Relaxed point defects in ScAl3C3 (Pnma)

Each is one defect in a periodic cell, named by the atoms that it adds and removes. Nearby atoms may have rearranged, and its site needn't be the most stable one. Unless it was free, the lattice is the bulk crystal's, which may come from another functional.

One interstitial H atom (Al48C48HSc16, charge +1), loosely relaxed in r2SCAN:
113
Lattice="0 6.6902 -5.7998 0 -6.6902 -5.7998 -16.7123 0 0" pbc="T T T"
Sc -16.682 0.837 -10.176
Sc -8.315 0.837 -10.128
C -15.19 -0.84 -9.198
Al -12.702 -0.839 -9.193
C -9.753 -0.84 -9.185
C -4.171 -0.834 -9.178
Al -2.16 -0.827 -9.228
C -15.189 2.515 -9.199
Al -12.702 2.513 -9.193
C -9.753 2.514 -9.184
C -4.171 2.508 -9.178
Al -2.16 2.501 -9.228
Al -6.164 -0.836 -9.135
Al -6.165 2.51 -9.134
Al -10.546 -2.52 -8.288
Al -10.558 0.836 -8.273
Al -14.551 -2.507 -8.168
C -12.539 -2.51 -8.224
C -6.963 -2.507 -8.208
Al -3.979 -2.505 -8.208
C -1.53 -2.505 -8.211
Al -14.573 0.837 -8.23
C -12.542 0.837 -8.219
C -6.961 0.837 -8.212
Al -4.018 0.837 -8.204
C -1.511 0.837 -8.204
Sc -8.364 -0.92 -7.324
Sc -8.364 2.594 -7.324
Sc -8.401 -4.186 -7.245
Sc -0.041 -4.184 -7.235
Sc -0.042 -0.847 -7.241
Sc -0.042 2.521 -7.242
C -15.325 -5.853 -6.291
Al -12.353 -5.853 -6.291
C -9.89 -5.853 -6.287
Al -6.183 -5.853 -6.324
C -4.173 -5.853 -6.281
C -15.327 -2.518 -6.294
Al -12.363 -2.509 -6.295
C -9.885 -2.505 -6.293
Al -6.179 -2.515 -6.325
C -4.172 -2.505 -6.278
C -15.186 0.837 -6.288
Al -12.764 0.837 -6.291
C -9.871 0.837 -6.295
H -8.758 0.837 -6.273
Al -6.197 0.837 -6.328
C -4.178 0.837 -6.275
C -15.327 4.193 -6.293
Al -12.363 4.183 -6.295
C -9.885 4.179 -6.294
Al -6.179 4.188 -6.325
C -4.172 4.179 -6.278
Al -2.179 -5.853 -6.226
Al -2.175 -2.505 -6.219
Al -2.177 0.837 -6.222
Al -2.174 4.179 -6.218
Al -14.531 -4.185 -5.384
Al -14.554 -0.892 -5.352
Al -14.553 2.567 -5.352
Al -14.531 5.859 -5.384
C -12.532 -4.18 -5.323
Al -10.521 -4.178 -5.262
C -6.827 -4.182 -5.313
Al -4.324 -4.181 -5.311
C -1.399 -4.181 -5.31
C -12.541 -0.832 -5.325
Al -10.546 -0.826 -5.271
C -6.826 -0.837 -5.304
Al -4.345 -0.834 -5.308
C -1.376 -0.83 -5.314
C -12.54 2.506 -5.325
Al -10.546 2.501 -5.271
C -6.825 2.511 -5.303
Al -4.345 2.508 -5.308
C -1.375 2.503 -5.314
C -12.533 5.854 -5.323
Al -10.521 5.852 -5.264
C -6.827 5.855 -5.313
Al -4.324 5.855 -5.311
C -1.399 5.856 -5.309
Sc -16.682 -2.52 -4.363
Sc -8.316 -2.49 -4.353
Sc -16.66 0.837 -4.357
Sc -16.682 4.194 -4.363
Sc -8.316 4.163 -4.354
Sc -8.272 0.837 -4.236
C -15.181 -0.84 -3.385
Al -12.721 -0.833 -3.389
C -9.747 -0.827 -3.396
C -4.168 -0.838 -3.378
Al -2.154 -0.832 -3.436
C -15.18 2.513 -3.385
Al -12.721 2.507 -3.389
C -9.747 2.501 -3.396
C -4.167 2.512 -3.378
Al -2.153 2.506 -3.437
Al -6.16 -0.848 -3.312
Al -6.159 2.523 -3.312
Al -10.546 -2.496 -2.489
Al -10.547 0.837 -2.481
Al -14.551 -2.509 -2.368
C -12.539 -2.506 -2.424
C -6.963 -2.509 -2.408
Al -3.979 -2.511 -2.408
C -1.531 -2.511 -2.411
Al -14.55 0.837 -2.361
C -12.54 0.837 -2.421
C -6.954 0.837 -2.403
Al -3.997 0.837 -2.411
C -1.522 0.837 -2.415
Sc -8.401 -0.829 -1.446
Sc -0.042 -0.832 -1.435

One interstitial H atom (Al48C48HSc16, charge -1), relaxed in r2SCAN:
113
Lattice="0 6.6902 -5.7998 0 -6.6902 -5.7998 -16.7123 0 0" pbc="T T T"
Sc -16.679 0.837 -10.18
Sc -8.318 0.837 -10.122
C -15.166 -0.841 -9.204
Al -12.722 -0.841 -9.206
C -9.743 -0.838 -9.2
C -4.17 -0.834 -9.166
Al -2.161 -0.825 -9.231
C -15.166 2.515 -9.205
Al -12.722 2.514 -9.206
C -9.743 2.511 -9.199
C -4.171 2.509 -9.166
Al -2.161 2.499 -9.232
Al -6.167 -0.837 -9.119
Al -6.168 2.51 -9.118
Al -10.536 -2.515 -8.307
Al -10.553 0.836 -8.283
Al -14.547 -2.508 -8.164
C -12.536 -2.51 -8.235
C -6.97 -2.509 -8.196
Al -3.951 -2.507 -8.196
C -1.555 -2.506 -8.206
Al -14.571 0.837 -8.231
C -12.541 0.837 -8.232
C -6.967 0.836 -8.202
Al -4.002 0.837 -8.191
C -1.528 0.837 -8.198
Sc -8.392 -4.185 -7.257
Sc -8.36 -0.914 -7.323
Sc -8.359 2.588 -7.323
Sc -0.045 -4.185 -7.233
Sc -0.044 -0.848 -7.238
Sc -0.043 2.522 -7.239
C -15.337 -5.854 -6.299
Al -12.289 -5.853 -6.3
C -9.944 -5.853 -6.299
Al -6.191 -5.852 -6.325
C -4.172 -5.853 -6.269
C -15.342 -2.519 -6.303
Al -12.283 -2.51 -6.307
C -9.948 -2.502 -6.299
Al -6.188 -2.515 -6.331
C -4.171 -2.506 -6.266
C -15.19 0.837 -6.296
Al -12.74 0.837 -6.301
C -9.901 0.837 -6.303
H -8.78 0.837 -6.272
Al -6.209 0.837 -6.334
C -4.178 0.837 -6.263
C -15.342 4.193 -6.303
Al -12.283 4.184 -6.307
C -9.948 4.176 -6.3
Al -6.187 4.189 -6.331
C -4.17 4.18 -6.266
Al -2.185 -5.853 -6.207
Al -2.181 -2.505 -6.201
Al -2.185 0.837 -6.204
Al -2.181 4.179 -6.201
Al -14.524 -4.184 -5.402
Al -14.548 -0.898 -5.365
Al -14.547 2.572 -5.365
Al -14.525 5.857 -5.4
C -12.533 -4.179 -5.335
Al -10.512 -4.182 -5.259
C -6.773 -4.18 -5.304
Al -4.391 -4.181 -5.3
C -1.383 -4.182 -5.301
C -12.543 -0.834 -5.335
Al -10.543 -0.819 -5.269
C -6.763 -0.839 -5.294
Al -4.427 -0.834 -5.298
C -1.36 -0.83 -5.306
C -12.542 2.509 -5.335
Al -10.542 2.493 -5.269
C -6.762 2.513 -5.293
Al -4.426 2.508 -5.298
C -1.358 2.504 -5.306
C -12.533 5.853 -5.335
Al -10.512 5.855 -5.26
C -6.773 5.855 -5.305
Al -4.39 5.854 -5.3
C -1.383 5.856 -5.3
Sc -16.68 -2.52 -4.366
Sc -16.658 0.837 -4.361
Sc -16.679 4.195 -4.366
Sc -8.321 -2.493 -4.343
Sc -8.32 4.167 -4.344
Sc -8.283 0.837 -4.235
C -15.161 -0.84 -3.39
Al -12.737 -0.833 -3.398
C -9.743 -0.827 -3.413
C -4.169 -0.837 -3.368
Al -2.159 -0.83 -3.443
C -15.16 2.513 -3.39
Al -12.736 2.507 -3.398
C -9.743 2.502 -3.413
C -4.168 2.511 -3.368
Al -2.158 2.504 -3.443
Al -6.165 -0.846 -3.293
Al -6.164 2.52 -3.293
Al -10.536 -2.501 -2.507
Al -10.538 0.837 -2.499
Al -14.547 -2.508 -2.364
C -12.536 -2.506 -2.435
C -6.97 -2.507 -2.396
Al -3.951 -2.509 -2.397
C -1.556 -2.511 -2.407
Al -14.547 0.837 -2.359
C -12.538 0.837 -2.431
C -6.96 0.837 -2.385
Al -3.972 0.837 -2.399
C -1.547 0.837 -2.408
Sc -8.393 -0.831 -1.458
Sc -0.046 -0.832 -1.432

One interstitial H atom (Al48C48HSc16, atomic moments summing to 0.5 μB), loosely relaxed in r2SCAN:
113
Lattice="0 6.6902 -5.7998 0 -6.6902 -5.7998 -16.7123 0 0" pbc="T T T"
Sc -16.672 0.823 -10.163
Sc -8.357 0.755 -10.081
C -15.186 -0.835 -9.195
Al -12.742 -0.835 -9.202
C -9.754 -0.837 -9.202
C -4.185 -0.839 -9.172
Al -2.176 -0.835 -9.24
C -15.2 2.507 -9.199
Al -12.711 2.508 -9.206
C -9.752 2.509 -9.198
C -4.18 2.508 -9.176
Al -2.151 2.507 -9.177
Al -6.184 -0.847 -9.101
Al -6.168 2.508 -9.123
Al -10.553 -2.499 -8.3
Al -10.55 0.837 -8.281
Al -14.559 -2.514 -8.164
C -12.55 -2.508 -8.231
C -6.976 -2.519 -8.196
Al -3.997 -2.512 -8.208
C -1.546 -2.505 -8.216
Al -14.556 0.841 -8.169
C -12.548 0.837 -8.232
C -6.974 0.833 -8.208
Al -4.013 0.831 -8.202
C -1.537 0.831 -8.202
Sc -8.44 -4.182 -7.366
Sc -8.4 -0.853 -7.257
Sc -8.402 2.508 -7.28
Sc -0.068 -4.182 -7.246
Sc -0.045 -0.825 -7.239
Sc -0.046 2.507 -7.222
Al -12.318 -5.853 -6.3
C -9.935 -5.858 -6.306
C -4.181 -5.854 -6.271
C -15.354 -5.848 -6.292
Al -6.18 -5.841 -6.335
C -15.354 -2.516 -6.292
Al -12.318 -2.512 -6.3
C -9.935 -2.506 -6.306
Al -6.179 -2.524 -6.335
C -4.181 -2.511 -6.272
C -15.332 0.835 -6.295
Al -12.341 0.835 -6.298
C -9.931 0.835 -6.297
Al -6.205 0.837 -6.344
C -4.187 0.834 -6.273
C -15.331 4.18 -6.296
Al -12.34 4.18 -6.298
C -9.931 4.18 -6.296
Al -6.206 4.178 -6.343
C -4.187 4.182 -6.273
Al -2.176 -5.914 -6.239
Al -2.175 -2.449 -6.24
Al -2.195 0.837 -6.207
Al -2.195 4.178 -6.207
Al -14.534 -4.182 -5.393
Al -14.537 -0.841 -5.395
Al -14.533 2.508 -5.39
Al -14.537 5.856 -5.397
C -12.54 -4.182 -5.334
Al -10.512 -4.182 -5.271
H -7.946 -4.182 -5.33
C -6.827 -4.182 -5.304
Al -3.986 -4.182 -5.306
C -1.527 -4.181 -5.313
C -12.547 -0.84 -5.332
Al -10.532 -0.831 -5.274
C -6.787 -0.841 -5.306
Al -4.423 -0.835 -5.3
C -1.38 -0.828 -5.305
C -12.545 2.508 -5.329
Al -10.528 2.507 -5.278
C -6.795 2.508 -5.308
Al -4.413 2.508 -5.307
C -1.39 2.507 -5.307
Al -10.532 5.848 -5.274
C -1.382 5.843 -5.306
C -12.547 5.855 -5.332
C -6.789 5.857 -5.306
Al -4.424 5.851 -5.3
Sc -16.67 -2.498 -4.362
Sc -16.672 0.84 -4.368
Sc -16.673 4.176 -4.371
Sc -8.357 -2.429 -4.281
Sc -8.324 0.839 -4.349
Sc -8.324 4.175 -4.348
C -15.185 -0.839 -3.394
Al -12.742 -0.84 -3.402
C -9.754 -0.838 -3.402
C -4.185 -0.835 -3.372
Al -2.176 -0.839 -3.44
C -15.193 2.509 -3.392
Al -12.72 2.508 -3.399
C -9.764 2.507 -3.412
C -4.184 2.508 -3.376
Al -2.176 2.508 -3.443
Al -6.185 -0.828 -3.301
Al -6.182 2.508 -3.311
Al -10.551 -2.511 -2.48
Al -10.554 0.824 -2.5
Al -14.556 -2.517 -2.37
C -12.548 -2.511 -2.432
C -6.974 -2.507 -2.408
Al -4.013 -2.505 -2.402
C -1.537 -2.506 -2.402
Al -14.56 0.841 -2.364
C -12.55 0.833 -2.431
C -6.977 0.844 -2.396
Al -3.998 0.838 -2.408
C -1.547 0.831 -2.414
Sc -8.401 -0.822 -1.457
Sc -0.045 -0.849 -1.439
